Relaxed structures: Pm-3m LaB6(111) on Pm-3m Pd3Sn(111)

1 cell of LaB6(111) on 1 of Pd3Sn(111), with [01-1] along [10-1]; the film is strained by −3.7% and −3.7% in the plane and +2.8% along its normal. The learned potential PET-MAD placed the film on the substrate, for up to three pairs of terminations. DFT then relaxed up to 6 Å on each side of the interface, with the rest of the substrate held and the rest of the film rigid, and the same atoms of each slab alone.

The interface (30 B, 5 La, 15 Pd and 5 Sn atoms), relaxed in r2SCAN+rVV10:
55
Lattice="5.647 0 0 -2.8235 4.8905 0 0 0 35.84" pbc="T T F"
Sn -0.003 3.262 6.942
Pd 1.412 0.815 7.033
Pd 4.245 0.813 7.04
Pd 2.825 3.265 7.033
Pd 1.4 2.45 9.283
Pd -1.41 2.452 9.287
Sn -2.82 4.889 9.264
Pd -0.001 4.886 9.288
Pd 0 1.63 11.569
Sn 2.824 1.63 11.569
Pd -1.412 4.075 11.569
Pd 1.412 4.075 11.569
Sn -0.003 3.263 13.814
Pd 1.424 0.826 13.887
Pd 4.21 0.831 13.886
Pd 2.82 3.245 13.887
Sn 5.632 0.009 16.04
Pd -1.417 2.459 16.252
Pd 1.397 2.452 16.253
Pd -0.009 4.889 16.253
B -0.004 2.279 18.08
B -0.852 3.755 18.081
B 0.849 3.754 18.081
La 2.823 1.631 18.85
B -0.002 1.012 19.176
B -1.949 4.388 19.178
B 1.948 4.386 19.176
B 0.862 0.503 20.626
B 4.78 0.499 20.627
B 2.824 3.894 20.627
La 0 3.262 21.128
B 1.951 1.133 21.687
B 3.69 1.127 21.688
B 2.826 2.636 21.688
B 2.816 0.63 23.12
B 1.962 2.138 23.119
B 3.695 2.125 23.12
La 0.001 0.001 23.654
B -0.841 2.751 24.156
B 0.863 2.787 24.153
B -0.017 4.244 24.155
B 0.005 2.267 25.605
B -0.862 3.752 25.604
B 0.859 3.76 25.606
La 2.828 1.633 26.126
B 0.004 0.985 26.631
B -1.97 4.395 26.63
B 1.969 4.4 26.633
B 0.846 0.486 28.104
B 4.811 0.486 28.11
B 2.825 3.918 28.106
La 0.002 3.257 28.501
B 2.033 1.169 28.938
B 3.624 1.174 28.942
B 2.826 2.55 28.945

The strained slab of Pm-3m LaB6(111) alone (30 B and 5 La atoms), relaxed in r2SCAN+rVV10:
35
Lattice="5.647 0 0 -2.8235 4.8905 0 0 0 24" pbc="T T F"
B -0.001 2.341 6.633
B -0.799 3.725 6.638
B 0.798 3.723 6.632
La 2.822 1.633 7.131
B -0.003 0.993 7.527
B -1.965 4.398 7.534
B 1.965 4.398 7.527
B 0.863 0.507 8.982
B 4.777 0.501 8.983
B 2.822 3.893 8.982
La -0.003 3.264 9.527
B 1.95 1.135 10.045
B 3.69 1.128 10.045
B 2.825 2.638 10.045
B 2.815 0.631 11.476
B 1.96 2.14 11.476
B 3.694 2.127 11.476
La -0.001 0.003 12.014
B -0.843 2.753 12.517
B 0.861 2.789 12.513
B -0.019 4.245 12.515
B 0.003 2.269 13.965
B -0.863 3.754 13.965
B 0.857 3.762 13.966
La 2.827 1.635 14.487
B 0.002 0.987 14.992
B -1.972 4.397 14.991
B 1.967 4.402 14.994
B 0.845 0.488 16.465
B 4.809 0.488 16.471
B 2.824 3.92 16.467
La 0 3.259 16.861
B 2.031 1.171 17.298
B 3.622 1.176 17.302
B 2.825 2.552 17.306
